Relaxed structures: TiN(001) on ZrO2(110) (polar orthorhombic hafnia structure)

The metal film is strained to fit the substrate, and the learned potential PET-MAD placed it. DFT then relaxed the substrate's upper half and the film's two nearest planes, with the rest of the film rigid.

The substrate's slab alone (48 O and 24 Zr atoms), relaxed in r2SCAN+rVV10:
72
Lattice="-7.3076 5.0843 0 -7.3076 -5.0843 0 0 0 29.1931" pbc="T T F"
O -6.895 -1.652 5.522
O -9.794 1.207 5.5
O -2.486 1.207 5.5
O -6.895 3.432 5.522
O -9.684 -1.245 5.686
O -2.376 -1.245 5.686
Zr -11.385 0.017 5.941
Zr -4.077 0.017 5.941
Zr -8.015 -0.075 5.969
Zr -0.707 -0.075 5.969
O -13.302 0.846 6.035
O -5.995 0.846 6.035
O -11.787 -1.805 6.818
O -4.48 -1.805 6.818
Zr -9.81 -2.55 7.251
Zr -6.332 -2.519 7.267
Zr -9.81 2.534 7.251
Zr -6.332 2.565 7.267
O -8.114 -3.813 7.598
O -8.114 1.271 7.598
O -8.056 -1.252 7.718
O -10.989 0.742 7.717
O -3.681 0.742 7.717
O -8.056 3.832 7.718
O -5.965 -3.821 9.092
O -10.411 -1.829 9.13
O -3.103 -1.829 9.13
O -5.965 1.264 9.092
O -5.863 -1.271 9.201
O -5.863 3.813 9.201
Zr -7.686 0.022 9.422
Zr -0.378 0.022 9.422
Zr -11.505 -0.018 9.591
Zr -4.197 -0.018 9.591
O -9.514 0.711 10.001
O -2.206 0.711 10.001
O -7.986 -1.853 10.387
O -8.008 3.252 10.405
Zr -6.041 -2.544 10.849
Zr -6.052 2.51 10.893
Zr -9.818 -2.536 11.04
Zr -9.813 2.529 11.015
O -4.36 1.295 11.185
O -4.217 -1.261 11.301
O -11.679 1.286 11.253
O -7.243 -4.244 11.357
O -11.515 -1.269 11.442
O -7.111 0.704 11.365
O -9.115 -1.386 12.681
O -6.726 3.327 12.675
O -6.181 -1.718 12.781
O -2.162 -1.241 12.758
O -9.469 1.324 12.798
Zr -4.079 -0.029 12.972
O -2.469 1.293 13.072
Zr -0.554 0.118 13.206
Zr -11.121 -0.01 13.316
Zr -7.659 0.093 13.448
O -13.118 0.44 13.681
O -5.689 0.987 13.684
Zr -9.562 2.629 14.442
Zr -5.866 -2.624 14.497
Zr -9.319 -2.196 14.538
O -11.484 -1.858 14.47
Zr -6.224 2.837 14.476
O -4.03 -1.11 14.643
O -7.781 -3.561 14.714
O -9.558 -0.252 14.74
O -11.28 1.554 14.775
O -7.801 1.571 14.884
O -7.945 3.989 14.928
O -7.291 -1.222 15.015

The substrate's slab alone (48 O and 24 Zr atoms), relaxed in r2SCAN+rVV10:
72
Lattice="-7.3076 5.0843 0 -7.3076 -5.0843 0 0 0 29.1931" pbc="T T F"
O -6.895 -1.652 5.522
O -9.794 1.207 5.5
O -2.486 1.207 5.5
O -6.895 3.432 5.522
O -9.684 -1.245 5.686
O -2.376 -1.245 5.686
Zr -11.385 0.017 5.941
Zr -4.077 0.017 5.941
Zr -8.015 -0.075 5.969
Zr -0.707 -0.075 5.969
O -13.302 0.846 6.035
O -5.995 0.846 6.035
O -11.787 -1.805 6.818
O -4.48 -1.805 6.818
Zr -9.81 -2.55 7.251
Zr -6.332 -2.519 7.267
Zr -9.81 2.534 7.251
Zr -6.332 2.565 7.267
O -8.114 -3.813 7.598
O -8.114 1.271 7.598
O -8.056 -1.252 7.718
O -10.989 0.742 7.717
O -3.681 0.742 7.717
O -8.056 3.832 7.718
O -5.965 -3.821 9.092
O -10.411 -1.829 9.13
O -3.103 -1.829 9.13
O -5.965 1.264 9.092
O -5.863 -1.271 9.201
O -5.863 3.813 9.201
Zr -7.686 0.022 9.422
Zr -0.378 0.022 9.422
Zr -11.505 -0.018 9.591
Zr -4.197 -0.018 9.591
O -9.514 0.711 10.001
O -2.206 0.711 10.001
O -7.998 -1.832 10.467
O -7.998 3.253 10.467
Zr -6.017 -2.56 10.867
Zr -6.017 2.525 10.867
Zr -9.836 -2.519 11.035
Zr -9.836 2.566 11.035
O -7.113 -4.372 11.326
O -7.113 0.713 11.326
O -11.659 1.272 11.256
O -4.352 1.272 11.256
O -11.557 -1.278 11.364
O -4.249 -1.278 11.364
O -6.529 -1.798 12.742
O -9.466 1.292 12.739
O -2.158 1.292 12.739
O -6.529 3.287 12.742
O -9.409 -1.269 12.859
O -2.101 -1.269 12.859
Zr -11.189 0.025 13.191
Zr -7.71 -0.007 13.206
Zr -3.882 0.025 13.191
Zr -0.403 -0.007 13.206
O -13.042 0.739 13.638
O -5.734 0.739 13.638
O -11.525 -1.692 14.424
O -4.218 -1.692 14.424
Zr -9.507 -2.614 14.488
Zr -6.135 -2.525 14.518
Zr -9.507 2.47 14.488
Zr -6.135 2.56 14.518
O -7.838 -3.786 14.771
O -7.838 1.299 14.771
O -10.629 0.894 14.935
O -3.321 0.894 14.935
O -7.728 -1.333 14.958
O -7.728 3.751 14.958

The strained film alone (36 N and 36 Ti atoms), relaxed in r2SCAN+rVV10:
72
Lattice="-7.3076 5.0843 0 -7.3076 -5.0843 0 0 0 29.1931" pbc="T T F"
N -7.061 -2.432 17.027
N -3.001 -1.867 17.027
N -9.497 -0.737 17.027
N -5.437 -0.172 17.027
N -1.377 0.393 17.027
N -11.933 0.958 17.027
N -7.873 1.523 17.027
N -3.813 2.088 17.027
N -6.249 3.782 17.027
Ti -6.655 -4.409 17.208
Ti -9.091 -2.714 17.208
Ti -5.031 -2.149 17.208
Ti -11.527 -1.019 17.208
Ti -7.467 -0.455 17.208
Ti -3.407 0.11 17.208
Ti -9.903 1.24 17.208
Ti -5.843 1.805 17.208
Ti -8.279 3.5 17.208
N -6.655 -4.409 19.241
N -9.091 -2.714 19.241
Ti -7.061 -2.432 19.239
N -5.031 -2.149 19.241
Ti -3.001 -1.867 19.239
N -11.527 -1.019 19.241
Ti -9.497 -0.737 19.239
N -7.467 -0.454 19.241
Ti -5.437 -0.172 19.239
N -3.407 0.111 19.241
Ti -1.377 0.393 19.239
Ti -11.933 0.958 19.239
N -9.903 1.24 19.241
Ti -7.873 1.523 19.239
N -5.843 1.805 19.241
Ti -3.813 2.088 19.239
N -8.279 3.5 19.241
Ti -6.249 3.783 19.239
Ti -6.655 -4.409 21.402
Ti -9.091 -2.714 21.402
N -7.061 -2.432 21.402
Ti -5.031 -2.149 21.402
N -3.001 -1.867 21.402
Ti -11.527 -1.019 21.402
N -9.497 -0.737 21.402
Ti -7.467 -0.454 21.402
N -5.437 -0.172 21.402
Ti -3.407 0.111 21.402
N -1.377 0.393 21.402
N -11.933 0.958 21.402
Ti -9.903 1.24 21.402
N -7.873 1.523 21.402
Ti -5.843 1.805 21.402
N -3.813 2.088 21.402
Ti -8.279 3.5 21.402
N -6.249 3.783 21.402
N -6.655 -4.409 23.514
N -9.091 -2.714 23.514
Ti -7.061 -2.432 23.514
N -5.031 -2.149 23.514
Ti -3.001 -1.867 23.514
N -11.527 -1.019 23.514
Ti -9.497 -0.737 23.514
N -7.467 -0.454 23.514
Ti -5.437 -0.172 23.514
N -3.407 0.111 23.514
Ti -1.377 0.393 23.514
Ti -11.933 0.958 23.514
N -9.903 1.24 23.514
Ti -7.873 1.523 23.514
N -5.843 1.805 23.514
Ti -3.813 2.088 23.514
N -8.279 3.5 23.514
Ti -6.249 3.783 23.514
